Relaxed structures from a DFT study of an adlayer of atomic N on Cu(111)

They can include metastable forms and reference structures, such as a clean host or a free molecule. Learned potentials proposed many of the starting structures, and made any amorphous part.

A slab (Cu64N), relaxed in rev-vdW-DF2 with the first 32 atoms held:
65
Lattice="10.2041 0 0 -5.102 8.837 0 0 0 20" pbc="T T F"
Cu 1.276 0.736 6
Cu 3.826 0.736 6
Cu 6.378 0.736 6
Cu 8.929 0.736 6
Cu 0 2.946 6
Cu 2.551 2.946 6
Cu 5.102 2.946 6
Cu 7.653 2.946 6
Cu -1.276 5.155 6
Cu 1.275 5.155 6
Cu 3.826 5.155 6
Cu 6.378 5.155 6
Cu -2.551 7.364 6
Cu 0 7.364 6
Cu 2.551 7.364 6
Cu 5.102 7.364 6
Cu 0 0 8.083
Cu 2.551 0 8.083
Cu 5.102 0 8.083
Cu 7.653 0 8.083
Cu -1.276 2.209 8.083
Cu 1.275 2.209 8.083
Cu 3.826 2.209 8.083
Cu 6.378 2.209 8.083
Cu -2.551 4.418 8.083
Cu 0 4.418 8.083
Cu 2.551 4.418 8.083
Cu 5.102 4.418 8.083
Cu -3.827 6.628 8.083
Cu -1.276 6.628 8.083
Cu 1.276 6.628 8.083
Cu 3.826 6.628 8.083
Cu 5.071 1.495 10.132
Cu -1.302 3.694 10.145
Cu 1.248 3.695 10.148
Cu 3.801 3.696 10.13
Cu 6.343 3.698 10.132
Cu -2.585 5.909 10.143
Cu -0.03 5.909 10.145
Cu 2.525 5.908 10.148
Cu -1.308 8.121 10.143
Cu 1.252 8.117 10.145
Cu -0.027 1.481 10.17
Cu 2.514 1.49 10.161
Cu 7.637 1.482 10.165
Cu 5.069 5.915 10.161
Cu -3.862 8.121 10.161
Cu 3.806 8.12 10.17
Cu 3.808 0.767 12.194
Cu 6.314 0.766 12.197
Cu -0.037 3.01 12.199
Cu 2.529 2.987 12.191
Cu 5.063 2.968 12.206
Cu 7.595 2.986 12.197
Cu -1.317 5.178 12.208
Cu 1.234 5.179 12.204
Cu 3.779 5.153 12.192
Cu 6.341 5.156 12.194
Cu -2.562 7.37 12.187
Cu -0.041 7.388 12.208
Cu 2.477 7.364 12.199
Cu 1.311 0.813 12.299
Cu 8.819 0.799 12.308
Cu 5.053 7.295 12.299
N 10.174 0.017 13.262

A slab (Cu64N), relaxed in rev-vdW-DF2 with the first 32 atoms held:
65
Lattice="10.2041 0 0 -5.102 8.837 0 0 0 20" pbc="T T F"
Cu 1.276 0.736 6
Cu 3.826 0.736 6
Cu 6.378 0.736 6
Cu 8.929 0.736 6
Cu 0 2.946 6
Cu 2.551 2.946 6
Cu 5.102 2.946 6
Cu 7.653 2.946 6
Cu -1.276 5.155 6
Cu 1.275 5.155 6
Cu 3.826 5.155 6
Cu 6.378 5.155 6
Cu -2.551 7.364 6
Cu 0 7.364 6
Cu 2.551 7.364 6
Cu 5.102 7.364 6
Cu 0 0 8.083
Cu 2.551 0 8.083
Cu 5.102 0 8.083
Cu 7.653 0 8.083
Cu -1.276 2.209 8.083
Cu 1.275 2.209 8.083
Cu 3.826 2.209 8.083
Cu 6.378 2.209 8.083
Cu -2.551 4.418 8.083
Cu 0 4.418 8.083
Cu 2.551 4.418 8.083
Cu 5.102 4.418 8.083
Cu -3.827 6.628 8.083
Cu -1.276 6.628 8.083
Cu 1.276 6.628 8.083
Cu 3.826 6.628 8.083
Cu 2.524 1.494 10.138
Cu 1.24 3.694 10.139
Cu 3.803 3.694 10.14
Cu -2.581 5.906 10.149
Cu -0.025 5.904 10.141
Cu 2.521 5.914 10.139
Cu 5.068 5.901 10.138
Cu -3.856 8.115 10.149
Cu -1.306 8.115 10.149
Cu -0.037 1.479 10.155
Cu 5.083 1.479 10.159
Cu 7.623 1.488 10.168
Cu -1.312 3.7 10.157
Cu 6.361 3.692 10.16
Cu 1.24 8.12 10.157
Cu 3.801 8.127 10.155
Cu 3.762 0.75 12.199
Cu 1.254 0.751 12.197
Cu -0.006 2.99 12.195
Cu 2.51 2.966 12.203
Cu 5.031 2.984 12.194
Cu -1.314 5.204 12.193
Cu 1.237 5.175 12.198
Cu 3.787 5.178 12.203
Cu 6.332 5.202 12.199
Cu 2.508 7.344 12.195
Cu -2.596 7.389 12.218
Cu -0.064 7.369 12.192
Cu 5.077 7.373 12.197
Cu 6.254 0.697 12.316
Cu 8.95 0.722 12.301
Cu 7.623 3.072 12.322
N 7.598 1.503 13.266

A slab (Cu64N4), relaxed in rev-vdW-DF2 with the first 32 atoms held:
68
Lattice="10.2041 0 0 -5.102 8.837 0 0 0 20" pbc="T T F"
Cu 1.276 0.736 6
Cu 3.826 0.736 6
Cu 6.378 0.736 6
Cu 8.929 0.736 6
Cu 0 2.946 6
Cu 2.551 2.946 6
Cu 5.102 2.946 6
Cu 7.653 2.946 6
Cu -1.276 5.155 6
Cu 1.275 5.155 6
Cu 3.826 5.155 6
Cu 6.378 5.155 6
Cu -2.551 7.364 6
Cu 0 7.364 6
Cu 2.551 7.364 6
Cu 5.102 7.364 6
Cu 0 0 8.083
Cu 2.551 0 8.083
Cu 5.102 0 8.083
Cu 7.653 0 8.083
Cu -1.276 2.209 8.083
Cu 1.275 2.209 8.083
Cu 3.826 2.209 8.083
Cu 6.378 2.209 8.083
Cu -2.551 4.418 8.083
Cu 0 4.418 8.083
Cu 2.551 4.418 8.083
Cu 5.102 4.418 8.083
Cu -3.827 6.628 8.083
Cu -1.276 6.628 8.083
Cu 1.276 6.628 8.083
Cu 3.826 6.628 8.083
Cu -0.021 1.481 10.147
Cu 2.509 1.497 10.134
Cu 5.079 1.495 10.11
Cu 1.258 3.696 10.146
Cu 3.778 3.71 10.102
Cu 6.347 3.691 10.11
Cu -2.574 5.913 10.11
Cu 2.532 5.898 10.144
Cu 5.061 5.915 10.134
Cu -3.876 8.129 10.102
Cu -1.307 8.11 10.11
Cu 3.811 8.114 10.145
Cu 7.647 1.477 10.208
Cu -1.279 3.684 10.234
Cu -0.006 5.895 10.208
Cu 1.273 8.102 10.232
Cu 3.737 0.789 12.146
Cu 4.979 3.017 12.148
Cu 6.288 5.206 12.146
Cu -2.674 7.435 12.148
Cu 1.347 0.742 12.243
Cu 2.582 2.881 12.242
Cu 3.899 5.161 12.244
Cu 5.133 7.298 12.243
Cu 6.137 0.985 12.324
Cu 7.317 3.03 12.323
N -1.131 3.599 12.267
Cu -1.516 5.404 12.321
Cu -0.335 7.448 12.323
N 1.42 8.018 12.263
Cu -0.735 1.849 12.639
Cu 0.582 4.131 12.641
Cu 1.816 6.268 12.637
Cu 3.133 8.549 12.638
N 9.981 0.128 13.058
N 2.329 4.548 13.058

A slab (Cu64N4), relaxed in rev-vdW-DF2 with the first 32 atoms held:
68
Lattice="10.2041 0 0 -5.102 8.837 0 0 0 20" pbc="T T F"
Cu 1.276 0.736 6
Cu 3.826 0.736 6
Cu 6.378 0.736 6
Cu 8.929 0.736 6
Cu 0 2.946 6
Cu 2.551 2.946 6
Cu 5.102 2.946 6
Cu 7.653 2.946 6
Cu -1.276 5.155 6
Cu 1.275 5.155 6
Cu 3.826 5.155 6
Cu 6.378 5.155 6
Cu -2.551 7.364 6
Cu 0 7.364 6
Cu 2.551 7.364 6
Cu 5.102 7.364 6
Cu 0 0 8.083
Cu 2.551 0 8.083
Cu 5.102 0 8.083
Cu 7.653 0 8.083
Cu -1.276 2.209 8.083
Cu 1.275 2.209 8.083
Cu 3.826 2.209 8.083
Cu 6.378 2.209 8.083
Cu -2.551 4.418 8.083
Cu 0 4.418 8.083
Cu 2.551 4.418 8.083
Cu 5.102 4.418 8.083
Cu -3.827 6.628 8.083
Cu -1.276 6.628 8.083
Cu 1.276 6.628 8.083
Cu 3.826 6.628 8.083
Cu 5.066 1.377 10.14
Cu 0.01 1.51 10.144
Cu 6.338 3.65 10.143
Cu 1.256 3.705 10.14
Cu 3.828 3.676 10.145
Cu -1.342 3.753 10.117
Cu 2.506 5.899 10.139
Cu 5.05 5.928 10.142
Cu -1.334 8.05 10.13
Cu 1.315 8.103 10.101
Cu 2.523 1.477 10.157
Cu 7.689 1.536 10.195
Cu -2.626 5.911 10.181
Cu 0.002 5.918 10.19
Cu -3.837 8.141 10.184
Cu 3.841 8.137 10.174
N 4.771 0.68 12.076
Cu -0.242 3.047 12.118
Cu 8.992 0.788 12.243
Cu 5 2.691 12.203
Cu 2.601 2.986 12.189
Cu 6.021 4.97 12.179
Cu 3.695 5.188 12.154
Cu -1.247 5.379 12.216
Cu 2.556 7.346 12.191
Cu 0.057 7.508 12.195
Cu 6.628 0.766 12.279
Cu 5.096 7.448 12.283
Cu 3.02 0.159 12.407
Cu 7.574 3.074 12.443
Cu 1.21 5.112 12.455
N -3.698 8.407 13.156
N 1.15 3.285 13.312
N -2.672 4.823 13.279
Cu 1.067 1.385 13.365
Cu -3.015 6.686 13.4

A slab (Cu64N6), relaxed in rev-vdW-DF2 with the first 32 atoms held:
70
Lattice="10.2041 0 0 -5.102 8.837 0 0 0 20" pbc="T T F"
Cu 1.276 0.736 6
Cu 3.826 0.736 6
Cu 6.378 0.736 6
Cu 8.929 0.736 6
Cu 0 2.946 6
Cu 2.551 2.946 6
Cu 5.102 2.946 6
Cu 7.653 2.946 6
Cu -1.276 5.155 6
Cu 1.275 5.155 6
Cu 3.826 5.155 6
Cu 6.378 5.155 6
Cu -2.551 7.364 6
Cu 0 7.364 6
Cu 2.551 7.364 6
Cu 5.102 7.364 6
Cu 0 0 8.083
Cu 2.551 0 8.083
Cu 5.102 0 8.083
Cu 7.653 0 8.083
Cu -1.276 2.209 8.083
Cu 1.275 2.209 8.083
Cu 3.826 2.209 8.083
Cu 6.378 2.209 8.083
Cu -2.551 4.418 8.083
Cu 0 4.418 8.083
Cu 2.551 4.418 8.083
Cu 5.102 4.418 8.083
Cu -3.827 6.628 8.083
Cu -1.276 6.628 8.083
Cu 1.276 6.628 8.083
Cu 3.826 6.628 8.083
Cu 1.266 3.679 10.105
Cu 3.872 3.676 10.143
Cu 6.373 3.66 10.149
Cu -2.553 5.882 10.117
Cu 2.604 5.874 10.077
Cu 5.116 5.915 10.137
Cu -3.881 8.131 10.1
Cu -1.346 8.12 10.125
Cu -0.063 1.503 10.156
Cu 2.49 1.489 10.184
Cu 5.07 1.486 10.175
Cu 7.625 1.478 10.232
Cu -1.291 3.684 10.198
Cu -0.037 5.905 10.184
Cu 1.284 8.113 10.211
Cu 3.832 8.116 10.165
N 2.209 4.533 11.708
Cu 6.393 5.178 12.105
Cu -2.772 7.353 12.149
Cu 1.05 0.624 12.168
N 1.432 8.138 12.199
Cu 3.474 0.639 12.27
Cu 7.513 2.946 12.285
Cu -1.406 5.288 12.332
Cu 1.688 6.288 12.278
Cu -0.365 7.463 12.276
Cu 3.008 2.954 12.445
Cu 3.891 5.269 12.391
Cu 0.58 3.898 12.486
Cu 5.879 1.046 12.593
Cu 3.178 8.596 12.6
N -1.128 3.628 13.158
N 4.363 1.923 13.293
N 9.929 0.108 13.399
Cu -0.696 1.88 13.387
Cu 5.245 7.175 13.5
Cu 5.238 3.501 13.58
N 5.334 5.357 13.631

A slab (Cu64N6), relaxed in rev-vdW-DF2 with the first 32 atoms held:
70
Lattice="10.2041 0 0 -5.102 8.837 0 0 0 20" pbc="T T F"
Cu 1.276 0.736 6
Cu 3.826 0.736 6
Cu 6.378 0.736 6
Cu 8.929 0.736 6
Cu 0 2.946 6
Cu 2.551 2.946 6
Cu 5.102 2.946 6
Cu 7.653 2.946 6
Cu -1.276 5.155 6
Cu 1.275 5.155 6
Cu 3.826 5.155 6
Cu 6.378 5.155 6
Cu -2.551 7.364 6
Cu 0 7.364 6
Cu 2.551 7.364 6
Cu 5.102 7.364 6
Cu 0 0 8.083
Cu 2.551 0 8.083
Cu 5.102 0 8.083
Cu 7.653 0 8.083
Cu -1.276 2.209 8.083
Cu 1.275 2.209 8.083
Cu 3.826 2.209 8.083
Cu 6.378 2.209 8.083
Cu -2.551 4.418 8.083
Cu 0 4.418 8.083
Cu 2.551 4.418 8.083
Cu 5.102 4.418 8.083
Cu -3.827 6.628 8.083
Cu -1.276 6.628 8.083
Cu 1.276 6.628 8.083
Cu 3.826 6.628 8.083
Cu 7.641 1.387 10.096
Cu 0.072 1.476 10.082
Cu 3.783 3.695 10.075
Cu 6.386 3.7 10.097
Cu -0.12 5.914 10.099
Cu -1.285 8.147 10.098
Cu 1.232 8.058 10.098
Cu 3.811 8.111 10.142
Cu 2.566 1.507 10.184
Cu 5.111 1.527 10.246
Cu -1.311 3.64 10.224
Cu 1.219 3.747 10.176
Cu -2.58 5.912 10.224
Cu 2.514 5.899 10.221
Cu -3.812 8.106 10.182
Cu 5.07 5.839 10.333
Cu 9.107 1.023 12.142
N -1.493 3.015 12.098
Cu 0.976 5.564 12.143
N 5.29 1.799 12.243
Cu 2.564 3.805 12.247
Cu -2.303 7.591 12.224
Cu 4.993 7.594 12.214
Cu 0.007 8.698 12.216
Cu 1.331 0.729 12.257
Cu 7.033 2.316 12.321
Cu 5.044 3.758 12.261
Cu 2.377 8.133 12.265
N 4.888 5.622 12.406
Cu -1.566 4.854 12.544
Cu 0.285 2.99 12.625
Cu 3.545 1.69 12.807
Cu 3.225 6.038 13.122
N 1.868 2.285 13.215
Cu 6.5 5.874 13.271
N 1.59 6.894 13.459
N -1.966 6.348 13.639
Cu -0.222 6.815 13.784

A slab (Cu64N6), relaxed in rev-vdW-DF2 with the first 32 atoms held:
70
Lattice="10.2041 0 0 -5.102 8.837 0 0 0 20" pbc="T T F"
Cu 1.276 0.736 6
Cu 3.826 0.736 6
Cu 6.378 0.736 6
Cu 8.929 0.736 6
Cu 0 2.946 6
Cu 2.551 2.946 6
Cu 5.102 2.946 6
Cu 7.653 2.946 6
Cu -1.276 5.155 6
Cu 1.275 5.155 6
Cu 3.826 5.155 6
Cu 6.378 5.155 6
Cu -2.551 7.364 6
Cu 0 7.364 6
Cu 2.551 7.364 6
Cu 5.102 7.364 6
Cu 0 0 8.083
Cu 2.551 0 8.083
Cu 5.102 0 8.083
Cu 7.653 0 8.083
Cu -1.276 2.209 8.083
Cu 1.275 2.209 8.083
Cu 3.826 2.209 8.083
Cu 6.378 2.209 8.083
Cu -2.551 4.418 8.083
Cu 0 4.418 8.083
Cu 2.551 4.418 8.083
Cu 5.102 4.418 8.083
Cu -3.827 6.628 8.083
Cu -1.276 6.628 8.083
Cu 1.276 6.628 8.083
Cu 3.826 6.628 8.083
Cu -0.071 1.559 10.136
Cu 1.259 3.678 10.133
Cu -2.648 5.879 10.107
Cu 2.615 5.972 10.069
Cu -3.859 8.144 10.114
Cu 1.353 8.119 10.139
Cu 5.058 1.369 10.166
Cu 2.464 1.477 10.15
Cu 7.654 1.465 10.165
Cu 6.358 3.621 10.17
Cu -1.302 3.732 10.167
Cu 3.802 3.701 10.214
Cu 0.075 5.892 10.209
Cu 5.092 5.927 10.223
Cu -1.357 7.996 10.151
Cu 3.883 8.165 10.153
N 5.184 0.725 12.077
Cu 3.346 0.453 12.216
Cu 0.965 0.683 12.155
Cu 7.802 2.911 12.194
N 3.571 3.873 12.178
Cu 2.034 5.023 12.226
Cu -1.499 5.5 12.192
Cu 2.775 7.361 12.194
Cu 6.489 4.878 12.272
N 0.327 5.721 12.26
Cu -3.17 7.305 12.289
Cu 0.145 7.608 12.269
Cu 5.081 2.669 12.362
Cu -0.001 3.675 12.539
Cu 6.871 0.703 12.824
Cu 2.319 2.661 12.819
Cu 4.345 5.384 12.917
N 0.658 2.149 13.38
N 5.917 6.302 13.409
Cu 9.23 1.343 13.486
Cu 4.79 7.742 13.569
N 3.157 8.627 13.603

A slab (Cu64N6), relaxed in rev-vdW-DF2 with the first 32 atoms held:
70
Lattice="10.2041 0 0 -5.102 8.837 0 0 0 20" pbc="T T F"
Cu 1.276 0.736 6
Cu 3.826 0.736 6
Cu 6.378 0.736 6
Cu 8.929 0.736 6
Cu 0 2.946 6
Cu 2.551 2.946 6
Cu 5.102 2.946 6
Cu 7.653 2.946 6
Cu -1.276 5.155 6
Cu 1.275 5.155 6
Cu 3.826 5.155 6
Cu 6.378 5.155 6
Cu -2.551 7.364 6
Cu 0 7.364 6
Cu 2.551 7.364 6
Cu 5.102 7.364 6
Cu 0 0 8.083
Cu 2.551 0 8.083
Cu 5.102 0 8.083
Cu 7.653 0 8.083
Cu -1.276 2.209 8.083
Cu 1.275 2.209 8.083
Cu 3.826 2.209 8.083
Cu 6.378 2.209 8.083
Cu -2.551 4.418 8.083
Cu 0 4.418 8.083
Cu 2.551 4.418 8.083
Cu 5.102 4.418 8.083
Cu -3.827 6.628 8.083
Cu -1.276 6.628 8.083
Cu 1.276 6.628 8.083
Cu 3.826 6.628 8.083
Cu -0.078 1.504 10.137
Cu 2.439 1.469 10.114
Cu 7.649 1.451 10.135
Cu 6.38 3.641 10.147
Cu 1.24 3.673 10.072
Cu -2.538 5.885 10.129
Cu 2.64 5.931 10.098
Cu -3.883 8.112 10.146
Cu -1.381 8.072 10.13
Cu 1.337 8.132 10.137
Cu 5.059 1.419 10.154
Cu -1.288 3.716 10.159
Cu 0.095 5.945 10.155
Cu 5.141 5.888 10.197
Cu 3.775 3.665 10.285
Cu 3.852 8.111 10.287
N 5.152 0.898 12.062
N 0.638 6.072 12.127
Cu 0.981 0.659 12.188
Cu 3.321 0.66 12.238
Cu 7.864 2.803 12.204
Cu 0.048 3.039 12.198
Cu 1.957 4.761 12.204
Cu 6.804 4.878 12.245
Cu -1.055 5.219 12.23
N 3.502 3.651 12.292
Cu -2.854 7.301 12.262
Cu -0.094 7.789 12.256
Cu 5.303 2.803 12.385
Cu 2.302 7.11 12.438
Cu 6.873 0.654 12.676
Cu 4.481 5.181 12.68
Cu 4.698 7.617 13.021
N 5.958 6.297 13.073
Cu 2.292 2.624 13.255
N 3.116 8.486 13.425
Cu 9.232 1.153 13.624
N 0.663 1.948 13.651

A slab (Cu64N8), relaxed in rev-vdW-DF2 with the first 32 atoms held:
72
Lattice="10.2041 0 0 -5.102 8.837 0 0 0 20" pbc="T T F"
Cu 1.276 0.736 6
Cu 3.826 0.736 6
Cu 6.378 0.736 6
Cu 8.929 0.736 6
Cu 0 2.946 6
Cu 2.551 2.946 6
Cu 5.102 2.946 6
Cu 7.653 2.946 6
Cu -1.276 5.155 6
Cu 1.275 5.155 6
Cu 3.826 5.155 6
Cu 6.378 5.155 6
Cu -2.551 7.364 6
Cu 0 7.364 6
Cu 2.551 7.364 6
Cu 5.102 7.364 6
Cu 0 0 8.083
Cu 2.551 0 8.083
Cu 5.102 0 8.083
Cu 7.653 0 8.083
Cu -1.276 2.209 8.083
Cu 1.275 2.209 8.083
Cu 3.826 2.209 8.083
Cu 6.378 2.209 8.083
Cu -2.551 4.418 8.083
Cu 0 4.418 8.083
Cu 2.551 4.418 8.083
Cu 5.102 4.418 8.083
Cu -3.827 6.628 8.083
Cu -1.276 6.628 8.083
Cu 1.276 6.628 8.083
Cu 3.826 6.628 8.083
Cu 1.287 3.698 10.049
Cu 5.034 1.436 10.142
Cu -0.004 1.492 10.071
Cu 7.613 1.467 10.127
Cu 6.341 3.693 10.075
Cu 3.803 3.772 10.08
Cu -3.774 8.066 10.137
Cu 2.489 1.493 10.231
Cu -2.552 5.845 10.157
Cu -0.035 5.87 10.155
Cu 2.589 5.949 10.247
Cu 5.134 5.951 10.157
Cu -1.28 8.023 10.158
Cu 1.237 8.114 10.228
Cu 3.825 8.158 10.23
Cu -1.284 3.659 10.325
N 1.296 4.995 11.523
N 5.535 2.67 11.701
N 4.109 8.614 12.139
Cu 5.211 4.522 12.228
Cu 3.287 0.174 12.339
Cu 0.804 0.368 12.325
Cu 8.968 1.597 12.318
N 2.095 1.718 12.264
Cu 3.712 2.581 12.278
Cu 7.237 3.144 12.308
Cu -3.103 6.946 12.272
Cu 0.765 3.069 12.361
N -1.121 3.479 12.373
Cu 0.794 6.605 12.362
Cu 5.645 0.936 12.548
Cu 4.482 6.85 12.518
Cu 2.773 4.983 12.719
Cu 2.448 8.346 12.938
Cu -1.65 5.08 13.137
N 0.665 8.158 13.44
N 4.321 5.361 13.689
Cu -0.936 7.418 13.932
N -2.458 6.456 14.101
Cu 6.037 5.82 14.2

A slab (Cu64N8), relaxed in rev-vdW-DF2 with the first 32 atoms held:
72
Lattice="10.2041 0 0 -5.102 8.837 0 0 0 20" pbc="T T F"
Cu 1.276 0.736 6
Cu 3.826 0.736 6
Cu 6.378 0.736 6
Cu 8.929 0.736 6
Cu 0 2.946 6
Cu 2.551 2.946 6
Cu 5.102 2.946 6
Cu 7.653 2.946 6
Cu -1.276 5.155 6
Cu 1.275 5.155 6
Cu 3.826 5.155 6
Cu 6.378 5.155 6
Cu -2.551 7.364 6
Cu 0 7.364 6
Cu 2.551 7.364 6
Cu 5.102 7.364 6
Cu 0 0 8.083
Cu 2.551 0 8.083
Cu 5.102 0 8.083
Cu 7.653 0 8.083
Cu -1.276 2.209 8.083
Cu 1.275 2.209 8.083
Cu 3.826 2.209 8.083
Cu 6.378 2.209 8.083
Cu -2.551 4.418 8.083
Cu 0 4.418 8.083
Cu 2.551 4.418 8.083
Cu 5.102 4.418 8.083
Cu -3.827 6.628 8.083
Cu -1.276 6.628 8.083
Cu 1.276 6.628 8.083
Cu 3.826 6.628 8.083
Cu 7.608 1.423 10.107
Cu 0.046 1.484 10.06
Cu 1.165 3.672 10.116
Cu 3.804 3.71 10.146
Cu 6.336 3.681 10.079
Cu -2.551 5.827 10.11
Cu 2.559 6.048 10.087
Cu 2.537 1.456 10.208
Cu -0.078 5.912 10.169
Cu 5.134 5.905 10.183
Cu -3.811 8.107 10.167
Cu -1.287 8.111 10.16
Cu 1.233 8.115 10.174
Cu 3.877 8.152 10.223
Cu 5.058 1.516 10.307
Cu -1.339 3.575 10.337
N 2.367 4.582 11.309
Cu -2.587 7.175 12.085
N 4.596 8.355 12.074
Cu 9.073 1.265 12.187
N 5.256 1.838 12.242
Cu 6.473 5.008 12.171
Cu 7.041 2.581 12.318
Cu 2.434 3.048 12.336
Cu 1.245 5.76 12.344
N -1.356 3.158 12.395
Cu -1.204 5.066 12.384
Cu 3.778 5.24 12.374
Cu 5.97 0.178 12.572
Cu 2.906 7.678 12.652
Cu 1.142 0.33 12.927
Cu 5.259 6.934 13.136
Cu 3.639 1.049 13.21
Cu 0.285 2.84 13.327
Cu 4.958 3.345 13.31
N 1.193 7.33 13.318
Cu -0.648 7.351 13.515
N 5.214 5.152 13.616
N -2.307 8.188 13.611
N 1.908 1.92 13.671

A slab (Cu64N8), relaxed in rev-vdW-DF2 with the first 32 atoms held:
72
Lattice="10.2041 0 0 -5.102 8.837 0 0 0 20" pbc="T T F"
Cu 1.276 0.736 6
Cu 3.826 0.736 6
Cu 6.378 0.736 6
Cu 8.929 0.736 6
Cu 0 2.946 6
Cu 2.551 2.946 6
Cu 5.102 2.946 6
Cu 7.653 2.946 6
Cu -1.276 5.155 6
Cu 1.275 5.155 6
Cu 3.826 5.155 6
Cu 6.378 5.155 6
Cu -2.551 7.364 6
Cu 0 7.364 6
Cu 2.551 7.364 6
Cu 5.102 7.364 6
Cu 0 0 8.083
Cu 2.551 0 8.083
Cu 5.102 0 8.083
Cu 7.653 0 8.083
Cu -1.276 2.209 8.083
Cu 1.275 2.209 8.083
Cu 3.826 2.209 8.083
Cu 6.378 2.209 8.083
Cu -2.551 4.418 8.083
Cu 0 4.418 8.083
Cu 2.551 4.418 8.083
Cu 5.102 4.418 8.083
Cu -3.827 6.628 8.083
Cu -1.276 6.628 8.083
Cu 1.276 6.628 8.083
Cu 3.826 6.628 8.083
Cu 7.59 1.435 10.065
Cu 0.043 1.486 10.093
Cu 1.21 3.69 10.116
Cu 3.79 3.74 10.105
Cu 6.329 3.758 10.117
Cu -3.803 8.087 10.107
Cu -1.248 8.134 10.148
Cu 3.844 8.106 10.126
Cu 2.543 1.416 10.15
Cu -1.324 3.627 10.181
Cu -2.542 5.872 10.151
Cu -0.049 5.92 10.193
Cu 2.526 5.939 10.194
Cu 1.247 8.107 10.194
Cu 5.086 1.549 10.343
Cu 5.117 5.897 10.254
N 2.32 4.265 11.578
N 4.509 8.277 11.965
N -1.214 3.028 12.082
Cu -2.542 7.39 12.086
Cu 8.944 1.169 12.185
Cu 3.382 2.549 12.229
Cu 7.082 2.659 12.19
N 5.28 1.968 12.323
Cu 1.026 0.391 12.416
Cu 3.788 5.081 12.437
Cu 1.286 5.654 12.427
Cu -1.223 4.836 12.477
Cu 6.589 5.195 12.47
Cu 2.765 7.711 12.452
Cu 5.704 0.184 12.624
Cu 0.635 2.816 12.627
Cu 5.078 6.977 13.168
N 2.017 1.704 13.288
N 1.153 7.355 13.253
N -2.149 6.137 13.426
Cu 3.341 0.395 13.472
Cu 5.261 3.435 13.556
Cu -0.583 7.009 13.645
N 5.109 5.246 13.786

A slab (Cu64N9), relaxed in rev-vdW-DF2 with the first 32 atoms held:
73
Lattice="10.2041 0 0 -5.102 8.837 0 0 0 20" pbc="T T F"
Cu 1.276 0.736 6
Cu 3.826 0.736 6
Cu 6.378 0.736 6
Cu 8.929 0.736 6
Cu 0 2.946 6
Cu 2.551 2.946 6
Cu 5.102 2.946 6
Cu 7.653 2.946 6
Cu -1.276 5.155 6
Cu 1.275 5.155 6
Cu 3.826 5.155 6
Cu 6.378 5.155 6
Cu -2.551 7.364 6
Cu 0 7.364 6
Cu 2.551 7.364 6
Cu 5.102 7.364 6
Cu 0 0 8.083
Cu 2.551 0 8.083
Cu 5.102 0 8.083
Cu 7.653 0 8.083
Cu -1.276 2.209 8.083
Cu 1.275 2.209 8.083
Cu 3.826 2.209 8.083
Cu 6.378 2.209 8.083
Cu -2.551 4.418 8.083
Cu 0 4.418 8.083
Cu 2.551 4.418 8.083
Cu 5.102 4.418 8.083
Cu -3.827 6.628 8.083
Cu -1.276 6.628 8.083
Cu 1.276 6.628 8.083
Cu 3.826 6.628 8.083
Cu 0.057 1.489 10.036
Cu 2.572 5.979 10.045
Cu 7.583 1.466 10.058
Cu 1.226 3.659 10.062
Cu 3.806 3.699 10.143
Cu 5.099 5.871 10.141
Cu 3.822 8.137 10.142
Cu 2.539 1.453 10.211
Cu 5.072 1.478 10.239
Cu 6.336 3.722 10.157
Cu -2.553 5.884 10.232
Cu -0.068 5.88 10.228
Cu -3.778 8.056 10.192
Cu -1.276 8.097 10.172
Cu 1.225 8.105 10.195
Cu -1.337 3.63 10.344
N 1.664 4.993 11.431
N 4.515 8.494 11.913
Cu 9.005 1.407 12.066
N 5.213 1.893 12.126
N -1.344 3.295 12.312
Cu 2.238 3.355 12.271
Cu -2.394 7.464 12.291
Cu 1.085 0.516 12.436
Cu 7.024 2.678 12.444
Cu 3.311 5.511 12.409
Cu 1.083 6.48 12.404
Cu 5.261 6.904 12.443
Cu 4.873 3.67 12.55
Cu -1.411 5.136 12.557
Cu 3.482 1.242 12.651
Cu 5.862 0.371 13.014
Cu 3.012 8.052 13.122
Cu 0.213 2.825 13.345
N 1.872 1.91 13.399
N 4.882 5.297 13.386
N 7.609 1.091 13.475
Cu 6.631 5.543 13.836
N -1.985 6.407 13.857
N 1.319 7.642 13.859
Cu -0.46 7.294 14.106

A slab (Cu64N9), relaxed in rev-vdW-DF2 with the first 32 atoms held:
73
Lattice="10.2041 0 0 -5.102 8.837 0 0 0 20" pbc="T T F"
Cu 1.276 0.736 6
Cu 3.826 0.736 6
Cu 6.378 0.736 6
Cu 8.929 0.736 6
Cu 0 2.946 6
Cu 2.551 2.946 6
Cu 5.102 2.946 6
Cu 7.653 2.946 6
Cu -1.276 5.155 6
Cu 1.275 5.155 6
Cu 3.826 5.155 6
Cu 6.378 5.155 6
Cu -2.551 7.364 6
Cu 0 7.364 6
Cu 2.551 7.364 6
Cu 5.102 7.364 6
Cu 0 0 8.083
Cu 2.551 0 8.083
Cu 5.102 0 8.083
Cu 7.653 0 8.083
Cu -1.276 2.209 8.083
Cu 1.275 2.209 8.083
Cu 3.826 2.209 8.083
Cu 6.378 2.209 8.083
Cu -2.551 4.418 8.083
Cu 0 4.418 8.083
Cu 2.551 4.418 8.083
Cu 5.102 4.418 8.083
Cu -3.827 6.628 8.083
Cu -1.276 6.628 8.083
Cu 1.276 6.628 8.083
Cu 3.826 6.628 8.083
Cu -0.012 1.46 10.087
Cu 5.065 1.509 10.129
Cu 7.588 1.487 10.124
Cu -0.054 5.886 10.15
Cu 1.273 8.05 10.141
Cu 3.839 8.132 10.134
Cu 2.544 1.506 10.161
Cu -1.342 3.711 10.176
Cu 1.219 3.723 10.163
Cu 3.81 3.651 10.153
Cu 6.367 3.702 10.209
Cu -2.533 5.905 10.162
Cu 2.508 5.881 10.153
Cu 5.165 5.857 10.168
Cu -3.779 8.113 10.19
Cu -1.228 8.125 10.187
N 3.854 6.63 11.439
N 0.37 2.534 11.673
N 7.421 1.705 11.99
N -0.901 8.677 12.051
Cu 5.986 0.568 12.28
Cu 9.019 0.801 12.28
Cu 3.753 4.956 12.308
Cu 6.49 5.267 12.266
Cu 1.243 5.612 12.26
Cu -2.381 7.42 12.321
Cu 1.168 0.931 12.46
Cu 3.797 1.632 12.483
Cu 1.955 3.207 12.485
Cu 5.246 7.456 12.454
Cu -0.446 3.985 12.581
Cu 2.696 7.497 12.639
Cu 7.425 3.109 13.138
N 3.604 3.33 13.248
N -3.652 8.262 13.416
Cu -0.092 7.399 13.469
N -0.064 5.554 13.648
N 1.507 8.281 13.717
Cu 5.186 3.84 13.945
Cu -1.823 5.443 14.006
N 6.816 4.58 14.117
